Relaxed structures from a DFT study of a free-standing (011) film of 8 cation layers cut from polar orthorhombic (Pca21) Hf0.5Zr0.5O2; polar axis c, Hf and Zr in alternate planes, with 1 NH3 taken up on each face per 37 Å² cell

They can include metastable forms, forms that only their symmetry keeps from distorting, and reference structures, such as a clean host or a free molecule. Many lattices were held, and may come from another functional. Learned potentials proposed many of the starting structures, and made any amorphous part.

A film (6 H, 8 Hf, 2 N, 32 O and 8 Zr atoms), relaxed in r2SCAN+rVV10:
56
Lattice="5.2481 0 0 0.0182 7.1418 0 0 0 31.6" pbc="T T F"
H 4.165 7.081 7.017
H 5.14 5.763 7.058
N 4.734 6.499 7.622
H 3.702 5.121 8.779
O 1.451 1.736 9.308
O 4.15 1.709 9.293
Hf 0.19 0.096 9.434
O 3.627 4.495 9.532
O 0.999 5.247 9.63
Zr 0.211 3.326 9.815
Hf 2.868 1.627 10.929
O 4.058 6.887 10.921
O 1.43 0.075 11.221
Zr 2.488 5.371 11.2
O 1.716 3.348 11.388
O 4.439 2.918 11.479
O 3.811 5.117 12.826
Zr 5.092 7.036 12.931
O 3.307 1.09 12.978
O 1.214 5.37 12.965
Hf 0.163 3.571 13.18
O 0.722 1.591 13.479
O 4.122 3.35 14.688
Hf 2.813 5.21 14.731
Zr 2.496 1.701 14.799
O 1.532 3.587 14.77
O 4.498 6.523 14.837
O 1.85 6.895 15.245
O 3.76 1.549 16.444
O 1.154 1.786 16.566
O 3.322 4.68 16.646
Hf 0.106 7.139 16.639
Zr 5.084 3.397 16.706
O 0.692 5.177 17.001
O 3.992 6.91 18.188
Hf 2.706 1.627 18.323
O 1.338 0.041 18.394
Zr 2.385 5.335 18.36
O 4.434 2.826 18.538
O 1.719 3.341 18.754
O 3.784 5.04 19.869
O 3.221 1.068 20.242
O 1.185 5.364 20.211
Zr 4.976 6.993 20.172
Hf 0.085 3.509 20.388
O 0.642 1.554 20.733
Hf 2.747 5.128 21.662
O 3.862 3.341 21.787
Zr 2.411 1.798 22.049
O 1.387 3.6 22.043
O 4.369 6.337 21.955
O 1.768 6.792 22.532
H 0.8 6.662 22.651
N 3.064 1.634 23.984
H 3.685 2.29 24.442
H 2.909 0.835 24.583

A film (6 H, 8 Hf, 2 N, 32 O and 8 Zr atoms), relaxed in r2SCAN+rVV10:
56
Lattice="5.2481 0 0 0.0182 7.1418 0 0 0 31.7" pbc="T T F"
H 5.097 5.767 7.014
H 4.123 7.087 6.985
N 4.692 6.499 7.584
H 3.666 5.125 8.724
O 1.413 1.728 9.269
O 4.112 1.7 9.258
Hf 0.155 0.085 9.4
O 3.591 4.495 9.475
O 0.965 5.239 9.584
Zr 0.171 3.321 9.765
Hf 2.831 1.613 10.891
O 4.03 6.88 10.889
O 1.403 0.064 11.18
Zr 2.462 5.363 11.154
O 1.666 3.337 11.346
O 4.377 2.938 11.427
O 3.766 5.128 12.794
O 3.279 1.077 12.947
O 1.171 5.358 12.902
Zr 5.064 7.026 12.925
Hf 0.117 3.579 13.108
O 0.687 1.608 13.428
O 4.039 3.339 14.608
O 1.45 3.609 14.749
Hf 2.773 5.227 14.711
Zr 2.451 1.712 14.752
O 4.496 6.47 14.823
O 1.792 6.908 15.162
O 3.767 1.465 16.358
O 1.164 1.795 16.534
Zr 5.079 3.437 16.522
O 3.303 4.723 16.613
Hf 0.141 7.113 16.648
O 0.716 5.154 17.001
Hf 2.754 1.635 18.226
O 1.456 0.002 18.311
O 4.457 2.908 18.31
O 4.037 6.89 18.275
Zr 2.389 5.23 18.444
O 1.715 3.274 18.82
O 3.844 4.873 19.966
O 3.62 1.563 20.118
Zr 4.881 6.819 20.204
Hf 5.146 3.125 20.343
O 1.191 5.424 20.287
O 0.855 1.179 20.767
O 1.325 3.333 21.795
Hf 2.588 4.909 21.804
O 3.569 6.789 21.758
Zr 2.542 1.635 21.971
O 3.879 3.267 22.011
N 1.716 5.598 23.51
O 2.4 1.402 23.91
H 0.996 5.076 23.995
H 1.897 6.467 23.998
H 2.908 1.504 24.715

A film (6 H, 8 Hf, 2 N, 32 O and 8 Zr atoms), relaxed in r2SCAN+rVV10:
56
Lattice="5.2481 0 0 0.0182 7.1418 0 0 0 31.6" pbc="T T F"
H 4.557 0.012 6.98
O 5.02 6.606 7.629
H 3.753 5.197 8.646
H 2.905 3.849 8.858
O 1.437 1.75 9.344
N 3.549 4.473 9.342
O 4.116 1.701 9.357
Hf 0.186 0.111 9.458
O 0.903 5.253 9.759
Zr 0.171 3.324 9.857
O 4.035 6.857 10.938
Hf 2.847 1.616 11
Zr 2.474 5.373 11.236
O 1.408 0.088 11.267
O 1.722 3.346 11.435
O 4.42 2.922 11.53
O 3.804 5.121 12.867
O 3.302 1.071 13.02
O 1.21 5.37 13.014
Zr 5.087 7.024 12.969
Hf 0.161 3.57 13.221
O 0.716 1.588 13.519
O 4.111 3.343 14.721
Zr 2.488 1.7 14.843
O 1.521 3.585 14.818
Hf 2.809 5.208 14.769
O 4.5 6.514 14.879
O 1.85 6.893 15.288
O 3.759 1.545 16.481
O 1.153 1.782 16.607
Zr 5.081 3.395 16.74
O 3.322 4.675 16.684
Hf 0.106 7.134 16.68
O 0.691 5.172 17.045
O 3.994 6.904 18.227
O 1.341 0.036 18.434
Hf 2.709 1.623 18.365
Zr 2.388 5.33 18.401
O 4.439 2.822 18.574
O 1.725 3.336 18.799
O 3.787 5.035 19.909
Zr 4.981 6.987 20.21
O 3.226 1.065 20.28
O 1.189 5.36 20.252
Hf 0.09 3.504 20.427
O 0.646 1.549 20.771
Hf 2.752 5.124 21.702
O 3.868 3.338 21.829
O 4.374 6.333 21.994
Zr 2.417 1.793 22.087
O 1.392 3.595 22.081
O 1.773 6.788 22.571
H 0.805 6.658 22.69
N 3.074 1.628 24.021
H 3.697 2.282 24.478
H 2.918 0.83 24.62

A film (6 H, 8 Hf, 2 N, 32 O and 8 Zr atoms), relaxed in r2SCAN+rVV10:
56
Lattice="5.2481 0 0 0.0182 7.1418 0 0 0 31.9" pbc="T T F"
H 1.703 6.803 6.994
H 0.337 0.552 7.389
H 0.304 6.035 7.461
N 0.889 6.856 7.592
O 2.375 1.526 9.543
O 2.362 5.087 9.549
O 5.155 1.547 9.602
O 5.154 5.061 9.609
Hf 1.237 6.892 9.91
Zr 1.224 3.296 9.98
Hf 3.788 1.514 11.096
Zr 3.784 5.098 11.092
O 2.677 6.895 11.346
O 2.672 3.29 11.375
O 5.188 3.285 11.532
O 5.192 6.893 11.479
O 4.111 1.528 13.23
O 4.149 5.08 13.24
O 1.387 1.535 13.382
O 1.433 5.074 13.35
Hf 0.364 3.316 13.597
Zr 0.389 6.87 13.572
Zr 2.872 1.522 14.875
Hf 2.903 5.083 14.865
O 1.827 3.325 15.109
O 1.863 6.857 15.08
O 4.357 3.315 15.188
O 4.388 6.863 15.186
O 3.369 5.109 16.936
O 0.697 1.502 17.038
O 3.389 1.502 16.952
O 0.633 5.099 17.054
Hf 4.88 6.897 17.246
Zr 4.886 3.279 17.26
Zr 2.122 5.097 18.537
Hf 2.164 1.498 18.601
O 1.129 3.28 18.763
O 1.095 6.895 18.782
O 3.64 3.249 18.898
O 3.66 6.928 18.876
O 2.672 5.134 20.551
O 5.215 5.079 20.634
O 2.599 1.409 20.721
O 5.101 1.612 20.811
Hf 4.04 3.363 20.979
Zr 4.187 6.894 20.957
Hf 1.403 5.086 22.107
Zr 1.323 1.753 22.325
O 2.668 3.397 22.447
O 0.487 6.896 22.413
O 0.171 3.464 22.575
O 3.065 6.367 22.682
H 2.913 7.043 23.418
N 2.042 1.174 24.257
H 2.592 1.834 24.796
H 1.53 0.587 24.906
